Relaxed structures: Au(111) on YAlO3(001) (orthorhombic perovskite structure)

The metal film is strained to fit the substrate, and the learned potential PET-MAD placed it. DFT then relaxed the substrate's upper half and the film's two nearest planes, with the rest of the film rigid.

The substrate's slab alone (16 Al, 48 O and 16 Y atoms), relaxed in r2SCAN+rVV10:
80
Lattice="0 7.3621 0 -10.6209 0 0 0 0 30.262" pbc="T T F"
O -6.248 0.128 5.5
O -0.938 0.128 5.5
O -6.248 3.552 5.5
O -0.938 3.552 5.5
O -7.957 5.521 6.019
O -2.647 5.521 6.019
Y -10.509 1.84 6.329
Y -5.199 1.84 6.329
Y -5.517 5.521 6.278
Y -0.207 5.521 6.278
O -8.163 1.84 6.543
O -2.853 1.84 6.543
Al -7.8 3.731 6.464
Al -2.49 3.731 6.464
Al -7.8 7.311 6.464
Al -2.489 7.311 6.464
O -9.481 3.955 7.418
O -4.17 3.955 7.418
O -9.481 7.088 7.418
O -4.17 7.088 7.418
O -6.877 3.965 8.01
O -1.567 3.965 8.01
O -6.878 7.078 8.011
O -1.567 7.078 8.011
O -5.444 1.84 8.546
O -0.134 1.84 8.546
Y -8.252 5.521 8.914
Y -2.941 5.521 8.914
Y -7.722 1.84 9.026
Y -2.412 1.84 9.026
Al -10.606 3.682 8.976
Al -5.295 3.682 8.976
Al -10.606 7.361 8.976
Al -5.296 7.361 8.976
O -10.483 5.521 9.398
O -5.172 5.521 9.398
O -9.064 0.323 10.051
O -3.753 0.323 10.051
O -9.064 3.358 10.051
O -3.753 3.358 10.051
O -6.408 0.343 10.521
O -1.095 0.34 10.522
O -6.408 3.337 10.521
O -1.095 3.34 10.522
O -7.818 5.521 11.149
O -2.514 5.521 11.149
Y -10.372 1.84 11.538
Y -5.06 1.84 11.539
Al -7.947 3.682 11.582
Al -2.638 3.681 11.582
Y -5.591 5.521 11.646
Y -0.287 5.521 11.641
Al -7.947 7.361 11.582
Al -2.638 7.361 11.582
O -8.105 1.84 12.023
O -2.787 1.84 12.017
O -9.529 3.973 12.545
O -4.223 3.957 12.537
O -9.529 7.069 12.547
O -4.222 7.085 12.539
O -6.816 3.962 13.145
O -1.508 3.963 13.142
O -6.816 7.08 13.144
O -1.509 7.08 13.142
O -5.496 1.841 14.027
O -0.194 1.84 14.022
Al -10.445 3.733 14.094
Al -5.125 3.735 14.094
Al -10.444 7.31 14.095
Al -5.125 7.307 14.094
Y -7.835 1.842 14.23
Y -2.53 1.838 14.226
Y -8.162 5.522 14.291
Y -2.824 5.521 14.322
O -5.274 5.522 14.543
O -10.611 5.521 14.561
O -8.889 0.126 15.057
O -3.574 0.127 15.061
O -8.888 3.554 15.055
O -3.57 3.558 15.059

The strained film alone (44 Au atoms), relaxed in r2SCAN+rVV10:
44
Lattice="0 7.3621 0 -10.6209 0 0 0 0 30.262" pbc="T T F"
Au -5.88 0.391 17.281
Au -8.774 1.05 17.293
Au -1.061 1.722 17.289
Au -3.958 2.398 17.293
Au -6.847 3.045 17.283
Au -9.743 3.718 17.286
Au -2.025 4.407 17.287
Au -4.936 5.073 17.292
Au -7.804 5.727 17.304
Au -0.079 6.396 17.291
Au -2.987 7.076 17.289
Au -7.503 0.001 19.729
Au -10.402 0.673 19.722
Au -2.679 1.344 19.725
Au -5.571 2.01 19.726
Au -8.471 2.678 19.729
Au -0.747 3.353 19.723
Au -3.642 4.021 19.725
Au -6.54 4.682 19.731
Au -9.433 5.355 19.724
Au -1.713 6.03 19.725
Au -4.612 6.698 19.721
Au -1.397 0.294 22.114
Au -4.293 0.963 22.114
Au -7.19 1.632 22.114
Au -10.087 2.301 22.114
Au -2.362 2.971 22.114
Au -5.259 3.64 22.114
Au -8.156 4.309 22.114
Au -0.431 4.979 22.114
Au -3.328 5.648 22.114
Au -6.225 6.317 22.114
Au -9.121 6.986 22.114
Au -5.903 0.517 24.482
Au -8.799 1.186 24.482
Au -1.075 1.855 24.482
Au -3.972 2.525 24.482
Au -6.868 3.194 24.482
Au -9.765 3.863 24.482
Au -2.041 4.532 24.482
Au -4.937 5.202 24.482
Au -7.834 5.871 24.482
Au -0.109 6.54 24.482
Au -3.006 7.209 24.482

The substrate's slab alone (16 Al, 48 O and 16 Y atoms), relaxed in r2SCAN+rVV10:
80
Lattice="0 7.3621 0 -10.6209 0 0 0 0 30.262" pbc="T T F"
O -6.248 0.128 5.5
O -0.938 0.128 5.5
O -6.248 3.552 5.5
O -0.938 3.552 5.5
O -7.957 5.521 6.019
O -2.647 5.521 6.019
Y -10.509 1.84 6.329
Y -5.199 1.84 6.329
Y -5.517 5.521 6.278
Y -0.207 5.521 6.278
O -8.163 1.84 6.543
O -2.853 1.84 6.543
Al -7.8 3.731 6.464
Al -2.49 3.731 6.464
Al -7.8 7.311 6.464
Al -2.489 7.311 6.464
O -9.481 3.955 7.418
O -4.17 3.955 7.418
O -9.481 7.088 7.418
O -4.17 7.088 7.418
O -6.877 3.965 8.01
O -1.567 3.965 8.01
O -6.878 7.078 8.011
O -1.567 7.078 8.011
O -5.444 1.84 8.546
O -0.134 1.84 8.546
Y -8.252 5.521 8.914
Y -2.941 5.521 8.914
Y -7.722 1.84 9.026
Y -2.412 1.84 9.026
Al -10.606 3.682 8.976
Al -5.295 3.682 8.976
Al -10.606 7.361 8.976
Al -5.296 7.361 8.976
O -10.483 5.521 9.398
O -5.172 5.521 9.398
O -9.064 0.323 10.051
O -3.753 0.323 10.051
O -9.064 3.358 10.051
O -3.753 3.358 10.051
O -6.406 0.342 10.522
O -1.096 0.342 10.522
O -6.406 3.339 10.522
O -1.096 3.339 10.522
O -7.821 5.522 11.151
O -2.511 5.522 11.151
Y -10.375 1.84 11.54
Y -5.065 1.84 11.54
Al -7.949 0.001 11.582
Al -2.639 0.001 11.582
Al -7.949 3.68 11.582
Al -2.639 3.68 11.582
Y -5.594 5.522 11.642
Y -0.284 5.522 11.642
O -8.108 1.841 12.019
O -2.797 1.841 12.019
O -9.529 3.972 12.549
O -4.219 3.972 12.549
O -9.529 7.072 12.549
O -4.219 7.072 12.549
O -6.823 3.957 13.14
O -1.513 3.957 13.14
O -6.823 7.087 13.14
O -1.513 7.087 13.14
O -5.506 1.841 14.016
O -0.195 1.841 14.016
Al -10.453 3.734 14.095
Al -5.142 3.734 14.095
Al -10.453 7.309 14.095
Al -5.142 7.309 14.095
Y -7.851 1.84 14.232
Y -2.541 1.84 14.232
Y -8.167 5.522 14.279
Y -2.857 5.522 14.279
O -10.615 5.522 14.544
O -5.304 5.522 14.544
O -8.901 0.127 15.058
O -3.591 0.127 15.058
O -8.901 3.554 15.058
O -3.591 3.554 15.058

The strained film alone (44 Au atoms), relaxed in r2SCAN+rVV10:
44
Lattice="0 7.3621 0 -10.6209 0 0 0 0 30.262" pbc="T T F"
Au -5.812 0.356 17.134
Au -8.709 1.025 17.134
Au -0.984 1.694 17.134
Au -3.881 2.364 17.134
Au -6.778 3.033 17.134
Au -9.674 3.702 17.134
Au -1.95 4.371 17.134
Au -4.846 5.041 17.134
Au -7.743 5.71 17.134
Au -0.019 6.379 17.134
Au -2.915 7.048 17.134
Au -10.33 0.619 19.575
Au -2.605 1.288 19.575
Au -5.502 1.958 19.575
Au -8.399 2.627 19.575
Au -0.674 3.296 19.575
Au -3.571 3.965 19.575
Au -6.467 4.635 19.575
Au -9.364 5.304 19.575
Au -1.64 5.973 19.575
Au -4.536 6.643 19.575
Au -7.433 7.312 19.575
Au -1.32 0.208 21.955
Au -4.217 0.878 21.955
Au -7.113 1.547 21.955
Au -10.01 2.216 21.955
Au -2.285 2.886 21.955
Au -5.182 3.555 21.955
Au -8.079 4.224 21.955
Au -0.354 4.894 21.955
Au -3.251 5.563 21.955
Au -6.148 6.232 21.955
Au -9.044 6.901 21.955
Au -5.826 0.432 24.323
Au -8.723 1.101 24.323
Au -0.998 1.77 24.323
Au -3.895 2.439 24.323
Au -6.791 3.109 24.323
Au -9.688 3.778 24.323
Au -1.964 4.447 24.323
Au -4.86 5.117 24.323
Au -7.757 5.786 24.323
Au -0.033 6.455 24.323
Au -2.929 7.124 24.323
